Relaxed structures: ZnO/Mg0.25Cd0.125Zn0.625O on ZnO(0001)

Each layer is strained to the substrate's lattice, and an alloy is one quasirandom cell.

A superlattice of the two layers (Cd3Mg7O48Zn38), relaxed in r2SCAN:
96
Lattice="6.456 0 0 -3.228 5.5911 0 0 0 31.6707" pbc="T T T"
O 1.6 0.946 0.602
O 4.828 0.942 0.58
O 3.211 3.75 0.562
O -0.017 3.74 0.837
Zn 3.219 1.889 1.24
Zn -0.018 1.838 1.3
Zn -1.668 4.687 1.302
Zn 1.634 4.688 1.3
O 3.218 1.87 3.219
O -0.013 1.85 3.27
O -1.642 4.671 3.271
O 1.616 4.671 3.269
Zn 1.614 0.943 3.903
Zn 4.819 0.94 3.906
Zn -0.013 3.73 3.867
Zn 3.214 3.719 3.909
O 1.614 0.922 5.874
O 4.832 0.921 5.876
O -0.005 3.714 5.851
O 3.222 3.709 5.878
Zn 3.223 1.849 6.53
Zn -0.005 1.853 6.505
Zn -1.614 4.643 6.505
Zn 1.604 4.643 6.505
O 0.004 1.84 8.48
O 3.231 1.838 8.5
O -1.609 4.635 8.481
O 1.616 4.635 8.481
Zn 1.614 0.905 9.131
Zn 4.85 0.905 9.13
Zn 0.004 3.702 9.128
Zn 3.232 3.707 9.125
O 1.623 0.905 11.105
O 4.858 0.903 11.103
O 0.012 3.699 11.102
O 3.24 3.704 11.098
Zn 3.242 1.839 11.734
Zn -1.601 4.63 11.745
Zn 1.626 4.631 11.746
Zn 0.012 1.838 11.752
O 0.018 1.848 13.726
O 3.252 1.848 13.705
O -1.591 4.636 13.716
O 1.636 4.637 13.717
Zn 1.642 0.911 14.343
Zn 4.857 0.909 14.355
Zn 0.023 3.716 14.369
Zn 3.251 3.708 14.36
O 1.645 0.944 16.303
O 4.851 0.942 16.321
O 0.024 3.709 16.348
O 3.249 3.696 16.328
Mg 0.025 1.83 16.916
Zn -1.601 4.678 16.933
Mg 3.241 1.841 16.96
Zn 1.646 4.671 16.95
O 0.037 1.74 18.856
O 3.229 1.888 18.933
O -1.7 4.736 18.891
O 1.748 4.725 18.916
Zn 1.64 0.945 19.635
Zn 4.851 0.966 19.568
Mg 3.263 3.734 19.581
Cd 0.015 3.721 19.683
O 4.861 1.095 21.54
O 3.369 3.707 21.536
O 1.626 0.928 21.648
O -0.081 3.697 21.841
Zn 3.233 1.903 22.269
Zn 0.023 1.846 22.358
Mg -1.627 4.683 22.357
Cd 1.696 4.723 22.427
O -0.03 1.849 24.35
O 3.204 1.875 24.271
O -1.66 4.669 24.326
O 1.585 4.662 24.591
Zn 1.606 0.938 24.987
Zn 4.793 0.977 25.04
Zn -0.073 3.714 25.027
Zn 3.234 3.702 25.048
O 1.609 0.958 26.955
O 4.803 0.973 26.999
O -0.04 3.706 27.012
O 3.219 3.689 27.006
Mg -0.016 1.836 27.597
Zn -1.646 4.688 27.601
Zn 1.596 4.677 27.555
Mg 3.199 1.848 27.66
O -0.011 1.75 29.538
O 1.71 4.731 29.53
O 3.207 1.899 29.63
O -1.744 4.74 29.56
Zn 4.817 0.944 30.258
Zn 1.604 0.952 30.29
Cd -0.013 3.744 30.336
Mg 3.208 3.757 30.258

A superlattice of the two layers (Cd4Mg6O48Zn38), relaxed in r2SCAN:
96
Lattice="6.456 0 0 -3.228 5.5911 0 0 0 31.6707" pbc="T T T"
O -0.039 1.838 0.635
O 3.199 1.868 0.579
O -1.671 4.664 0.622
O 1.58 4.657 0.888
Zn 1.595 0.934 1.28
Zn 4.792 0.97 1.341
Zn -0.08 3.703 1.294
Zn 3.226 3.697 1.345
O 1.594 0.928 3.249
O 4.806 0.939 3.3
O -0.048 3.708 3.27
O 3.212 3.704 3.303
Zn 3.192 1.849 3.949
Zn -0.02 1.851 3.909
Zn 1.576 4.644 3.874
Zn -1.64 4.66 3.911
O -0.012 1.849 5.875
O 3.209 1.851 5.905
O 1.592 4.646 5.854
O -1.631 4.655 5.876
Zn 1.593 0.919 6.528
Zn 4.832 0.91 6.504
Zn -0.016 3.716 6.502
Zn 3.205 3.727 6.504
O 1.624 0.925 8.491
O 4.858 0.922 8.472
O 0.014 3.722 8.469
O 3.239 3.727 8.472
Zn 0.01 1.863 9.112
Zn 3.247 1.861 9.098
Zn -1.598 4.647 9.112
Zn 1.626 4.652 9.114
O 0.027 1.873 11.081
O 3.259 1.868 11.062
O -1.582 4.656 11.081
O 1.641 4.66 11.083
Zn 1.648 0.937 11.694
Zn 4.867 0.938 11.706
Zn 0.03 3.732 11.735
Zn 3.257 3.724 11.71
O 1.656 0.941 13.656
O 4.858 0.944 13.673
O 0.03 3.732 13.709
O 3.256 3.718 13.678
Zn 0.035 1.848 14.294
Zn 3.249 1.861 14.345
Zn -1.595 4.68 14.303
Zn 1.654 4.675 14.308
O 0.047 1.73 16.242
O 3.235 1.875 16.324
O -1.693 4.726 16.253
O 1.758 4.717 16.269
Zn 4.86 0.949 16.927
Mg 3.269 3.729 16.938
Zn 1.647 0.925 17.004
Cd 0.026 3.719 17.04
O 4.873 1.086 18.897
O 3.379 3.697 18.889
O 1.632 0.918 19.012
O -0.072 3.688 19.197
Zn 3.243 1.893 19.617
Zn 0.031 1.839 19.718
Mg -1.619 4.671 19.711
Cd 1.707 4.713 19.777
O 3.215 1.87 21.616
O -0.023 1.842 21.704
O -1.653 4.658 21.674
O 1.592 4.653 21.937
Zn 1.618 0.928 22.322
Zn 4.799 0.967 22.384
Zn -0.065 3.708 22.374
Zn 3.24 3.696 22.393
O 1.621 0.95 24.28
O 4.814 0.966 24.341
O -0.026 3.704 24.354
O 3.229 3.687 24.35
Mg 0.001 1.83 24.919
Zn -1.632 4.688 24.938
Zn 1.607 4.673 24.906
Mg 3.204 1.841 24.983
O 0.027 1.736 26.851
O 3.206 1.889 26.941
O -1.721 4.743 26.89
O 1.727 4.727 26.881
Zn 4.834 0.962 27.544
Zn 1.623 0.946 27.642
Mg 3.237 3.74 27.564
Cd 0 3.723 27.659
O 4.845 1.096 29.512
O 3.352 3.707 29.514
O 1.616 0.929 29.639
O -0.096 3.698 29.815
Zn 0.006 1.845 30.322
Zn 3.223 1.905 30.251
Mg -1.644 4.681 30.329
Cd 1.681 4.726 30.399
